Relaxed structures from a DFT study of Ti at the coincidence interface of Cu(111) with bcc Ta(110)

They can include metastable forms and reference structures, such as a clean host or a free molecule. Learned potentials proposed many of the starting structures, and made any amorphous part.

A periodic cell (Cu97Ta40Ti), relaxed in r2SCAN with the first 24 atoms held:
138
Lattice="7.5846 4.379 0 -2.5282 8.7579 0 0.9129 1.7468 23.9855" pbc="T T T"
Ta 0.338 3.872 20.048
Ta 3.619 4.77 20.002
Ta 6.896 5.652 20.015
Ta 4.634 7.392 20.05
Ta -0.975 8.268 20.037
Ta 0.043 10.903 19.997
Ta 3.338 11.817 20.033
Ta 1.357 6.507 20.109
Ta 2.33 9.189 20.098
Ta 5.619 10.016 20.083
Cu 1.108 2.26 22.237
Cu 2.27 4.449 22.222
Cu 5.094 4.63 22.236
Cu 1.385 11.192 22.22
Cu 3.554 6.615 22.31
Cu 6.22 6.824 22.319
Cu 0.084 9.008 22.298
Cu 5.026 13.202 22.303
Cu 4.904 8.844 22.408
Cu 3.815 10.988 22.425
Cu 6.289 11.154 22.401
Cu 7.389 9.021 22.455
Cu 1.112 6.769 22.619
Cu 2.482 8.844 22.604
Cu 2.821 2.077 0.335
Cu 0.265 2.031 0.407
Cu 4.08 4.236 0.394
Cu 6.604 4.223 0.39
Cu -0.955 8.659 0.374
Cu 2.821 10.801 0.412
Cu 1.533 4.196 0.497
Cu 5.325 6.406 0.504
Cu 1.544 8.638 0.502
Cu 4.091 8.582 0.505
Cu 5.368 10.827 0.451
Cu -1.014 4.227 0.592
Cu 0.261 6.449 0.602
Cu 2.819 6.368 0.55
Cu 1.583 1.323 2.46
Cu 2.848 3.497 2.483
Cu 5.371 3.497 2.476
Cu 6.634 5.678 2.496
Cu 1.562 10.079 2.504
Cu 4.082 10.053 2.506
Cu 5.37 12.265 2.482
Cu 0.294 3.479 2.553
Cu -0.999 5.68 2.603
Cu 1.542 5.665 2.586
Cu 4.088 5.663 2.553
Cu 0.279 7.89 2.572
Cu 2.796 7.863 2.554
Cu 5.326 7.85 2.592
Cu 0.333 0.569 4.538
Cu 1.602 2.765 4.544
Cu 4.112 11.489 4.534
Cu 4.118 2.761 4.556
Cu 0.282 4.929 4.636
Cu 2.83 4.938 4.603
Cu 5.379 4.942 4.553
Cu -0.977 7.126 4.635
Cu 1.541 7.116 4.636
Cu 4.054 7.121 4.614
Cu 6.623 7.125 4.594
Cu 0.306 9.329 4.591
Cu 2.822 9.305 4.591
Cu 5.33 9.299 4.647
Cu 0.353 2.031 6.582
Cu 2.871 2.022 6.622
Cu 4.127 4.218 6.615
Cu 5.344 6.399 6.617
Cu 2.857 10.732 6.608
Cu 4.13 12.927 6.56
Cu 1.574 4.21 6.652
Cu 0.289 6.371 6.719
Cu 2.808 6.376 6.712
Cu 1.567 8.547 6.672
Cu 4.072 8.547 6.728
Cu -0.956 8.577 6.674
Cu 6.616 8.559 6.705
Cu 5.353 10.731 6.703
Ti 6.667 5.642 8.648
Cu 2.852 12.157 8.589
Cu 0.363 3.484 8.731
Cu 2.853 3.508 8.651
Cu 4.1 5.673 8.733
Cu 1.607 9.954 8.662
Cu -0.904 10.055 8.676
Cu 5.371 12.158 8.738
Cu -0.937 5.623 8.809
Cu 1.578 5.651 8.832
Cu 0.318 7.806 8.773
Cu 5.38 7.867 8.797
Cu 4.09 9.99 8.81
Cu 2.843 7.8 8.869
Cu 5.437 4.756 10.649
Cu 1.566 11.454 10.553
Cu 0.233 9.366 10.729
Cu 1.691 2.799 10.799
Cu 6.779 7.002 10.821
Cu 5.393 13.623 10.8
Cu 0.33 4.815 10.916
Cu 3.033 4.994 10.907
Cu -1.002 7.166 10.859
Cu 5.438 9.349 10.938
Cu 3.995 11.366 10.883
Cu 1.472 7.001 10.979
Cu 4.316 7.148 10.965
Cu 2.676 9.185 10.971
Ta 0.926 1.748 13.12
Ta 5.246 5.31 13.113
Ta 0.722 8.718 13.148
Ta 1.726 11.377 13.075
Ta 4.991 12.254 13.149
Ta 1.913 4.364 13.159
Ta -0.32 6.129 13.18
Ta 2.953 6.99 13.197
Ta 6.234 7.929 13.19
Ta 3.979 9.623 13.189
Ta 3.598 4.791 15.421
Ta 6.889 5.686 15.413
Ta -0.953 8.3 15.434
Ta 0.068 10.922 15.392
Ta 3.34 11.817 15.418
Ta 0.316 3.928 15.454
Ta 1.328 6.552 15.481
Ta 4.603 7.423 15.472
Ta 2.337 9.182 15.47
Ta 5.613 10.058 15.474
Ta 0.954 1.717 17.721
Ta 1.962 4.352 17.741
Ta 5.242 5.223 17.724
Ta 1.699 11.352 17.72
Ta 4.996 12.231 17.746
Ta -0.314 6.092 17.8
Ta 2.964 6.985 17.789
Ta 6.255 7.848 17.768
Ta 0.695 8.722 17.772
Ta 3.975 9.611 17.793

A slab (Cu97Ta40Ti), relaxed in r2SCAN with the first 24 atoms held:
138
Lattice="7.5846 4.379 0 -2.5282 8.7579 0 0 0 34.55" pbc="T T F"
Ta 2.571 2.145 13.294
Ta 0.338 3.872 13.345
Ta 3.619 4.77 13.299
Ta 6.896 5.652 13.312
Ta 4.634 7.392 13.348
Ta -0.975 8.268 13.334
Ta 3.338 11.817 13.331
Ta 1.357 6.507 13.406
Ta 2.33 9.189 13.396
Ta 5.619 10.016 13.38
Cu 1.108 2.26 15.534
Cu 3.913 2.434 15.518
Cu 2.27 4.449 15.52
Cu 5.094 4.63 15.534
Cu 7.554 4.444 15.601
Cu 3.554 6.615 15.607
Cu 6.22 6.824 15.617
Cu 0.084 9.008 15.596
Cu -1.296 6.775 15.698
Cu 4.904 8.844 15.705
Cu 3.815 10.988 15.722
Cu -0.196 4.642 15.753
Cu 1.112 6.769 15.916
Cu 2.482 8.844 15.901
Ta 0.951 1.709 6.493
Ta 4.237 2.574 6.498
Ta 1.96 4.339 6.499
Ta 5.246 5.204 6.494
Ta -0.319 6.084 6.51
Ta 2.973 6.964 6.509
Ta 6.255 7.836 6.503
Ta 0.695 8.707 6.507
Ta 3.989 9.587 6.512
Ta 5.001 12.215 6.501
Ta 2.593 2.143 8.711
Ta 0.313 3.899 8.725
Ta 3.603 4.773 8.712
Ta 6.891 5.648 8.711
Ta 1.326 6.524 8.744
Ta 4.613 7.401 8.733
Ta -0.943 8.271 8.731
Ta 2.342 9.148 8.743
Ta 5.628 10.025 8.745
Ta 3.356 11.775 8.722
Ta 0.956 1.705 11.029
Ta 4.231 2.579 11.037
Ta 1.963 4.341 11.039
Ta 5.241 5.212 11.032
Ta -0.312 6.075 11.094
Ta 2.966 6.972 11.076
Ta 6.253 7.835 11.064
Ta 0.702 8.704 11.075
Ta 3.982 9.597 11.087
Ta 5.003 12.216 11.054
Cu 3.725 3.845 17.625
Cu -0.076 1.616 17.685
Cu 2.475 1.672 17.658
Cu 1.168 3.8 17.706
Cu 6.255 3.816 17.701
Cu 4.98 6.001 17.693
Cu -1.311 8.22 17.736
Cu 2.445 5.967 17.787
Cu 3.727 8.141 17.843
Cu 6.231 8.174 17.793
Cu 2.458 10.405 17.784
Cu 5 10.36 17.797
Cu -0.108 5.997 17.876
Cu 1.171 8.218 17.882
Cu 1.204 0.916 19.782
Cu -0.063 3.083 19.81
Cu 2.47 3.106 19.764
Cu 4.987 3.108 19.786
Cu 1.193 5.264 19.845
Cu 3.734 5.276 19.8
Cu 6.261 5.284 19.784
Cu 1.177 9.687 19.838
Cu 3.708 9.652 19.849
Cu 4.981 11.853 19.806
Cu -1.355 5.259 19.88
Cu 4.987 7.447 19.851
Cu -0.094 7.47 19.879
Cu 2.445 7.451 19.876
Cu 1.2 2.372 21.866
Cu 3.721 2.381 21.875
Cu -0.067 4.551 21.899
Cu 2.464 4.555 21.883
Cu 4.995 4.554 21.861
Cu 7.517 4.56 21.867
Cu -1.353 6.739 21.913
Cu 1.182 6.736 21.922
Cu 3.718 6.736 21.904
Cu 6.255 6.742 21.889
Cu -0.081 8.943 21.897
Cu 2.437 8.936 21.896
Cu 4.97 8.923 21.916
Cu 3.715 11.124 21.884
Cu -0.072 1.637 23.95
Cu 2.454 1.637 23.947
Cu 3.725 3.822 23.943
Cu 6.251 3.818 23.943
Cu 1.201 3.823 23.951
Cu -0.077 6.009 23.971
Cu 2.459 6.01 23.972
Cu 4.987 6.001 23.953
Cu -1.344 8.203 23.957
Cu 1.179 8.201 23.963
Cu 3.702 8.199 23.963
Cu 6.253 8.202 23.963
Cu 2.448 10.392 23.952
Cu 4.974 10.381 23.972
Cu 1.195 0.891 26.015
Cu -0.038 3.082 26.028
Cu 2.464 3.074 26.006
Cu 4.981 3.115 26.006
Cu -1.324 5.305 26.042
Cu 1.183 5.277 26.022
Cu 3.688 5.261 26.031
Cu 6.274 5.26 26.023
Cu -0.087 7.49 26.02
Cu 2.41 7.466 26.035
Cu 1.189 9.674 26.017
Cu 3.697 9.691 26.032
Cu 4.984 11.834 26.016
Ti 4.979 7.47 26.144
Cu 1.209 2.358 28.063
Cu 3.723 2.362 28.058
Cu -0.09 4.544 28.069
Cu 2.436 4.54 28.061
Cu 7.527 4.549 28.064
Cu 4.982 4.562 28.055
Cu 1.167 6.731 28.07
Cu -1.341 6.759 28.076
Cu -0.068 8.931 28.07
Cu 2.46 8.93 28.062
Cu 3.715 11.144 28.063
Cu 3.692 6.729 28.191
Cu 6.261 6.73 28.187
Cu 4.976 8.949 28.195

A slab (Cu97Ta40Ti, net moment 0.9 μB), relaxed in r2SCAN with the first 24 atoms held:
138
Lattice="7.5846 4.379 0 -2.5282 8.7579 0 0 0 34.55" pbc="T T F"
Ta 2.571 2.145 13.294
Ta 0.338 3.872 13.345
Ta 3.619 4.77 13.299
Ta 6.896 5.652 13.312
Ta 4.634 7.392 13.348
Ta -0.975 8.268 13.334
Ta 3.338 11.817 13.331
Ta 1.357 6.507 13.406
Ta 2.33 9.189 13.396
Ta 5.619 10.016 13.38
Cu 1.108 2.26 15.534
Cu 3.913 2.434 15.518
Cu 2.27 4.449 15.52
Cu 5.094 4.63 15.534
Cu 7.554 4.444 15.601
Cu 3.554 6.615 15.607
Cu 6.22 6.824 15.617
Cu 0.084 9.008 15.596
Cu -1.296 6.775 15.698
Cu 4.904 8.844 15.705
Cu 3.815 10.988 15.722
Cu -0.196 4.642 15.753
Cu 1.112 6.769 15.916
Cu 2.482 8.844 15.901
Ta 0.951 1.71 6.494
Ta 4.237 2.575 6.498
Ta 1.959 4.34 6.5
Ta 5.245 5.205 6.495
Ta -0.32 6.085 6.51
Ta 2.972 6.965 6.51
Ta 6.254 7.837 6.503
Ta 0.694 8.708 6.508
Ta 3.989 9.588 6.512
Ta 5.001 12.216 6.502
Ta 2.593 2.143 8.712
Ta 0.313 3.9 8.725
Ta 3.602 4.773 8.713
Ta 6.89 5.648 8.712
Ta 1.326 6.524 8.745
Ta 4.612 7.402 8.734
Ta -0.944 8.272 8.732
Ta 2.341 9.149 8.743
Ta 5.627 10.026 8.745
Ta 3.355 11.775 8.722
Ta 0.955 1.706 11.03
Ta 4.232 2.579 11.037
Ta 1.962 4.341 11.04
Ta 5.241 5.212 11.033
Ta -0.312 6.075 11.095
Ta 2.966 6.973 11.077
Ta 6.252 7.835 11.064
Ta 0.701 8.704 11.076
Ta 3.982 9.597 11.086
Ta 5.002 12.217 11.054
Cu 3.728 3.844 17.625
Cu -0.076 1.616 17.683
Cu 2.479 1.67 17.659
Cu 1.169 3.8 17.703
Cu 6.257 3.815 17.702
Cu 4.982 6.001 17.691
Cu -1.31 8.217 17.737
Cu 2.443 5.965 17.791
Cu 3.729 8.14 17.84
Cu 6.232 8.173 17.793
Cu 2.459 10.406 17.785
Cu 5.001 10.358 17.796
Cu -0.106 5.995 17.876
Cu 1.171 8.217 17.881
Cu 1.208 0.915 19.776
Cu -0.059 3.08 19.809
Cu 2.473 3.103 19.759
Cu 4.99 3.106 19.792
Cu 3.735 5.273 19.796
Cu 6.263 5.283 19.782
Cu 3.711 9.649 19.848
Cu 1.185 9.68 19.843
Cu 4.984 11.85 19.807
Cu -1.352 5.256 19.878
Cu 1.19 5.26 19.852
Cu 4.99 7.445 19.853
Cu -0.092 7.467 19.878
Cu 2.448 7.45 19.872
Cu 1.206 2.367 21.861
Cu 3.724 2.378 21.869
Cu -0.073 4.543 21.909
Cu 2.464 4.55 21.877
Cu 4.997 4.557 21.862
Cu 7.522 4.558 21.862
Cu -1.35 6.738 21.91
Cu 1.185 6.734 21.915
Cu 3.723 6.732 21.903
Cu 6.26 6.739 21.89
Cu -0.075 8.94 21.896
Cu 2.448 8.93 21.908
Cu 4.973 8.922 21.917
Cu 3.719 11.123 21.883
Cu -0.063 1.629 23.945
Cu 2.459 1.639 23.946
Cu 3.726 3.824 23.938
Cu 6.253 3.818 23.938
Cu 2.452 10.391 23.95
Cu 1.196 3.817 23.952
Cu -0.076 6.006 23.965
Cu 2.458 6.005 23.96
Cu 4.991 6.006 23.95
Cu -1.336 8.201 23.956
Cu 1.189 8.198 23.964
Cu 3.714 8.194 23.967
Cu 6.247 8.195 23.966
Cu 4.978 10.387 23.967
Cu 1.193 0.904 26.017
Cu -0.077 3.09 26.014
Cu 2.458 3.095 26.012
Cu 4.981 3.089 25.998
Cu -1.345 5.275 26.038
Cu 1.199 5.282 26.013
Cu 3.727 5.276 26.007
Cu 6.251 5.269 26.003
Cu -0.066 7.469 26.015
Cu 2.459 7.47 26.025
Cu 4.983 7.477 26.033
Cu 1.185 9.66 26.008
Cu 3.724 9.654 26.035
Cu 4.984 11.846 26.017
Cu 1.193 2.353 28.064
Cu 3.725 2.37 28.057
Cu -0.026 4.544 28.068
Cu 2.468 4.529 28.06
Cu 7.517 4.53 28.068
Cu 4.981 4.572 28.059
Cu 1.189 6.737 28.078
Cu 3.688 6.71 28.067
Cu 6.276 6.704 28.061
Cu -1.309 6.771 28.069
Cu 2.409 8.93 28.072
Cu -0.08 8.95 28.064
Cu 3.697 11.156 28.064
Ti 4.983 8.929 28.258

A slab (Cu98Ta40Ti, net moment 2 μB), relaxed in r2SCAN with the first 24 atoms held:
139
Lattice="7.5846 4.379 0 -2.5282 8.7579 0 0 0 34.55" pbc="T T F"
Ta 2.571 2.145 13.294
Ta 0.338 3.872 13.345
Ta 3.619 4.77 13.299
Ta 6.896 5.652 13.312
Ta 4.634 7.392 13.348
Ta -0.975 8.268 13.334
Ta 3.338 11.817 13.331
Ta 1.357 6.507 13.406
Ta 2.33 9.189 13.396
Ta 5.619 10.016 13.38
Cu 1.108 2.26 15.534
Cu 3.913 2.434 15.518
Cu 2.27 4.449 15.52
Cu 5.094 4.63 15.534
Cu 7.554 4.444 15.601
Cu 3.554 6.615 15.607
Cu 6.22 6.824 15.617
Cu 0.084 9.008 15.596
Cu -1.296 6.775 15.698
Cu 4.904 8.844 15.705
Cu 3.815 10.988 15.722
Cu -0.196 4.642 15.753
Cu 1.112 6.769 15.916
Cu 2.482 8.844 15.901
Ti 5.627 10.029 4.518
Ta 6.252 7.829 6.447
Ta 5.002 12.226 6.446
Ta 0.984 1.723 6.454
Ta 4.225 2.586 6.467
Ta 1.972 4.332 6.468
Ta 5.212 5.195 6.455
Ta -0.292 6.096 6.549
Ta 2.982 6.946 6.474
Ta 0.685 8.73 6.473
Ta 3.962 9.579 6.549
Ta 2.598 2.146 8.706
Ta 0.317 3.892 8.718
Ta 3.597 4.771 8.707
Ta 6.891 5.649 8.673
Ta 4.612 7.392 8.729
Ta -0.943 8.283 8.727
Ta 3.351 11.785 8.715
Ta 1.341 6.528 8.76
Ta 2.327 9.147 8.758
Ta 5.627 10.026 8.783
Ta 0.955 1.706 11.016
Ta 4.232 2.581 11.032
Ta 1.962 4.34 11.035
Ta 5.241 5.213 11.019
Ta -0.312 6.075 11.089
Ta 2.968 6.972 11.075
Ta 6.254 7.835 11.064
Ta 0.7 8.705 11.074
Ta 3.982 9.599 11.082
Ta 5 12.218 11.055
Cu 3.726 3.844 17.624
Cu -0.077 1.615 17.683
Cu 2.477 1.67 17.659
Cu 1.169 3.799 17.704
Cu 6.256 3.813 17.701
Cu 4.982 6.001 17.69
Cu -1.31 8.219 17.735
Cu 2.443 5.965 17.789
Cu 3.728 8.139 17.84
Cu 6.231 8.173 17.793
Cu 2.457 10.407 17.786
Cu 5 10.358 17.796
Cu -0.107 5.995 17.875
Cu 1.171 8.217 17.88
Cu 1.206 0.915 19.777
Cu -0.061 3.08 19.808
Cu 2.473 3.103 19.762
Cu 4.987 3.108 19.793
Cu 3.735 5.273 19.797
Cu 6.262 5.281 19.781
Cu 1.183 9.68 19.843
Cu 3.709 9.65 19.846
Cu 4.983 11.851 19.805
Cu -1.354 5.257 19.877
Cu 1.191 5.26 19.85
Cu 2.446 7.449 19.873
Cu 4.988 7.444 19.851
Cu -0.092 7.468 19.876
Cu 1.206 2.369 21.861
Cu 3.724 2.378 21.875
Cu -0.074 4.544 21.906
Cu 2.466 4.552 21.878
Cu 4.995 4.56 21.868
Cu 7.521 4.559 21.862
Cu -1.351 6.739 21.907
Cu 1.182 6.734 21.917
Cu 3.72 6.733 21.902
Cu 6.258 6.739 21.885
Cu -0.078 8.939 21.895
Cu 2.446 8.931 21.906
Cu 4.971 8.922 21.912
Cu 3.717 11.126 21.88
Cu -0.063 1.63 23.94
Cu 2.461 1.635 23.946
Cu 1.198 3.817 23.949
Cu 3.727 3.823 23.945
Cu 6.254 3.822 23.94
Cu -0.08 6.004 23.968
Cu 2.455 6.003 23.96
Cu 4.989 6.006 23.953
Cu -1.338 8.199 23.954
Cu 1.185 8.196 23.965
Cu 3.713 8.192 23.966
Cu 6.246 8.193 23.962
Cu 2.455 10.39 23.952
Cu 4.976 10.385 23.962
Cu 1.193 0.904 26.007
Cu -0.071 3.091 26.009
Cu 2.459 3.094 26.008
Cu 4.986 3.094 26.007
Cu -1.343 5.279 26.021
Cu 1.188 5.279 26.017
Cu 3.72 5.282 26.013
Cu 6.252 5.282 26.005
Cu -0.078 7.47 26.02
Cu 2.45 7.468 26.02
Cu 4.98 7.469 26.018
Cu 1.19 9.662 26.014
Cu 3.714 9.659 26.017
Cu 4.981 11.85 26.012
Cu 1.192 2.366 28.049
Cu 4.984 4.555 28.05
Cu 3.719 2.366 28.051
Cu -0.076 4.553 28.057
Cu 2.455 4.554 28.054
Cu 7.512 4.556 28.05
Cu -1.34 6.744 28.06
Cu 1.187 6.743 28.062
Cu 3.717 6.743 28.059
Cu 6.247 6.744 28.052
Cu -0.075 8.934 28.056
Cu 2.452 8.933 28.06
Cu 4.979 8.932 28.061
Cu 3.717 11.124 28.054
